Relaxed surfaces of Ca3SnO (Pm-3m)

Miller indices refer to the conventional cell with roughly a = 4.8 Å. A slab's termination, or an adsorbate's site, needn't be the most stable one. Unless it was free, the lattice is the bulk crystal's, which may come from another functional.

A (100) slab with Ca2O beyond the crystal's formula (8 Ca, 3 O and 2 Sn atoms, net moment 1.9 μB), relaxed in r2SCAN+rVV10:
13
Lattice="4.7987 0 0 0 4.7987 0 0 0 24.6174" pbc="T T F"
Ca 2.399 0 7.487
Ca 0 2.399 7.487
O 2.399 2.399 7.615
Sn 0 0 9.885
Ca 2.399 2.399 9.908
Ca 2.399 0 12.309
Ca 0 2.399 12.309
O 2.399 2.399 12.309
Sn 0 0 14.733
Ca 2.399 2.399 14.71
O 2.399 2.399 17.002
Ca 2.399 0 17.131
Ca 0 2.399 17.131

A (100) slab (18 Ca, 6 O and 6 Sn atoms, net moment 0.3 μB), relaxed in r2SCAN+rVV10:
30
Lattice="4.7987 0 0 0 9.5974 0 0 0 29.4161" pbc="T T F"
Ca 2.399 0.239 7.711
O 2.399 2.348 7.659
Ca 0 2.853 7.661
Sn 0 9.582 9.79
Ca 2.399 2.691 9.916
Ca 2.399 6.929 9.869
Sn 0 4.822 10.114
Ca 2.399 0.002 12.141
Ca 0 2.404 12.329
O 2.399 2.375 12.344
Ca 0 7.193 12.288
O 2.399 7.22 12.279
Ca 2.399 4.801 12.449
Sn 0 0 14.708
Ca 2.399 2.291 14.719
Sn 0 4.799 14.708
Ca 2.399 7.307 14.697
Ca 2.399 4.797 16.967
Ca 0 2.404 17.129
O 2.399 2.378 17.137
Ca 0 7.194 17.087
O 2.399 7.223 17.072
Ca 2.399 9.595 17.275
Sn 0 4.776 19.302
Ca 2.399 2.669 19.547
Ca 2.399 6.907 19.5
Sn 0 0.016 19.626
Ca 2.399 9.358 21.705
Ca 0 6.745 21.755
O 2.399 7.25 21.757

A (100) slab with CaSn beyond the crystal's formula (7 Ca, 2 O and 3 Sn atoms, net moment 1.3 μB), relaxed in r2SCAN+rVV10:
12
Lattice="4.7987 0 0 0 4.7987 0 0 0 24.6174" pbc="T T F"
Ca 2.399 2.399 7.428
Sn 0 0 7.706
Ca 2.399 0 9.909
Ca 0 2.399 9.909
O 2.399 2.399 9.915
Sn 0 0 12.309
Ca 2.399 2.399 12.309
Ca 2.399 0 14.708
Ca 0 2.399 14.708
O 2.399 2.399 14.703
Sn 0 0 16.911
Ca 2.399 2.399 17.19

A (100) slab with Ca4 beyond the crystal's formula (16 Ca, 4 O and 4 Sn atoms, net moment 4 μB), relaxed in r2SCAN+rVV10:
24
Lattice="4.7987 0 0 0 9.5974 0 0 0 24.6174" pbc="T T F"
Ca 0 2.399 7.222
Ca 2.399 4.951 7.383
Ca 2.399 9.445 7.383
Ca 0 7.198 7.55
O 2.399 7.198 7.63
Sn 0 0.021 9.854
Ca 2.399 2.399 9.931
Sn 0 4.777 9.854
Ca 2.399 7.198 9.938
Ca 2.399 0 12.309
Ca 0 2.399 12.301
O 2.399 2.399 12.293
Ca 2.399 4.799 12.309
Ca 0 7.198 12.316
O 2.399 7.198 12.324
Ca 2.399 2.399 14.68
Ca 2.399 7.198 14.686
Sn 0 4.82 14.763
Sn 0 9.576 14.763
O 2.399 2.399 16.987
Ca 0 2.399 17.067
Ca 2.399 0.153 17.234
Ca 2.399 4.646 17.234
Ca 0 7.198 17.396

A (100) slab with Ca14Sn4 beyond the crystal's formula (20 Ca, 2 O and 6 Sn atoms), relaxed in r2SCAN+rVV10:
28
Lattice="4.7987 0 0 0 9.5974 0 0 0 29.4161" pbc="T T F"
Ca 2.399 2.06 6.833
Ca 2.399 7.538 6.833
Sn 0 0 7.428
Ca 0 2.344 9.728
Ca 2.399 4.799 9.712
Ca 0 7.254 9.728
Ca 2.399 0 9.765
Sn 0 4.799 12.208
Sn 0 0 12.261
Ca 2.399 2.406 12.356
Ca 2.399 7.191 12.356
Ca 2.399 0 14.708
Ca 0 2.393 14.708
O 2.399 2.409 14.708
Ca 2.399 4.799 14.708
Ca 0 7.205 14.708
O 2.399 7.188 14.708
Ca 2.399 2.406 17.06
Ca 2.399 7.191 17.06
Sn 0 0 17.155
Sn 0 4.799 17.208
Ca 2.399 0 19.651
Ca 0 2.344 19.688
Ca 2.399 4.799 19.704
Ca 0 7.254 19.688
Sn 0 0 21.988
Ca 2.399 2.06 22.583
Ca 2.399 7.538 22.583

A (100) slab with Ca2 beyond the crystal's formula (14 Ca, 4 O and 4 Sn atoms), relaxed in r2SCAN+rVV10:
22
Lattice="4.7987 0 0 0 9.5974 0 0 0 24.6174" pbc="T T F"
Ca 2.399 2.081 7.37
Ca 2.399 7.516 7.37
Sn 0 0 7.666
Ca 2.399 4.799 9.848
Ca 0 2.351 9.903
O 2.399 2.427 9.859
Ca 0 7.246 9.903
O 2.399 7.17 9.859
Ca 2.399 0 9.995
Sn 0 0 12.309
Ca 2.399 2.455 12.309
Sn 0 4.799 12.309
Ca 2.399 7.142 12.309
Ca 2.399 0 14.623
Ca 0 2.351 14.714
Ca 0 7.246 14.714
O 2.399 2.427 14.758
Ca 2.399 4.799 14.77
O 2.399 7.17 14.758
Sn 0 0 16.951
Ca 2.399 2.081 17.248
Ca 2.399 7.516 17.248

A (100) slab with Ca6Sn2 beyond the crystal's formula (18 Ca, 4 O and 6 Sn atoms), relaxed in r2SCAN+rVV10:
28
Lattice="4.7987 0 0 0 9.5974 0 0 0 29.4161" pbc="T T F"
Ca 0 3.236 7.422
Ca 2.399 0.2 7.601
Sn 0 0.035 9.727
Ca 2.399 6.932 9.854
Ca 2.399 2.65 9.97
Sn 0 4.81 10.113
Ca 2.399 9.588 12.139
Ca 0 2.389 12.337
O 2.399 2.371 12.322
Ca 0 7.202 12.297
O 2.399 7.221 12.268
Ca 2.399 4.808 12.456
Sn 0 0 14.708
Ca 2.399 2.281 14.716
Sn 0 4.799 14.708
Ca 2.399 7.316 14.7
Ca 2.399 4.789 16.96
Ca 0 2.395 17.119
O 2.399 2.376 17.148
Ca 0 7.209 17.079
O 2.399 7.227 17.094
Ca 2.399 0.01 17.277
Sn 0 4.788 19.303
Ca 2.399 6.948 19.446
Ca 2.399 2.666 19.562
Sn 0 9.563 19.689
Ca 2.399 9.398 21.816
Ca 0 6.362 21.994

A (100) slab with Ca2 beyond the crystal's formula (14 Ca, 4 O and 4 Sn atoms), relaxed in r2SCAN+rVV10:
22
Lattice="6.7864 0 0 0 6.7864 0 0 0 24.6174" pbc="T T F"
Ca 4.663 1.7 7.392
Ca 1.693 5.517 7.392
O 3.487 6.693 7.659
Ca 5.014 5.165 7.813
Ca 3.21 0.183 9.939
Ca 0.205 3.188 9.884
Sn 3.411 3.435 9.896
Sn 6.744 6.769 9.896
Ca 5.093 5.087 12.108
O 3.393 0 12.309
Ca 5.091 1.698 12.309
O 0 3.393 12.309
Ca 1.695 5.088 12.309
Ca 1.694 1.7 12.509
Sn 0.042 0.017 14.721
Sn 3.376 3.351 14.721
Ca 6.581 3.598 14.734
Ca 3.577 6.603 14.678
Ca 1.772 1.621 16.804
O 3.3 0.093 16.959
Ca 5.093 1.27 17.226
Ca 2.123 5.087 17.226

A (100) slab with Ca4Sn2 beyond the crystal's formula (16 Ca, 4 O and 6 Sn atoms, net moment 0.3 μB), relaxed in r2SCAN+rVV10:
26
Lattice="4.7987 0 0 0 9.5974 0 0 0 29.4161" pbc="T T F"
Ca 2.399 0 7.688
Sn 0 0 9.724
Ca 2.399 2.749 9.903
Ca 2.399 6.849 9.903
Sn 0 4.799 10.225
Ca 2.399 0 12.094
Ca 0 2.385 12.321
O 2.399 2.359 12.299
Ca 0 7.213 12.321
O 2.399 7.238 12.299
Ca 2.399 4.799 12.485
Sn 0 0 14.708
Ca 2.399 2.251 14.708
Sn 0 4.799 14.708
Ca 2.399 7.347 14.708
Ca 2.399 4.799 16.932
Ca 0 2.385 17.095
O 2.399 2.359 17.117
Ca 0 7.213 17.095
O 2.399 7.238 17.117
Ca 2.399 0 17.322
Sn 0 4.799 19.191
Ca 2.399 2.749 19.513
Ca 2.399 6.849 19.513
Sn 0 0 19.692
Ca 2.399 0 21.728
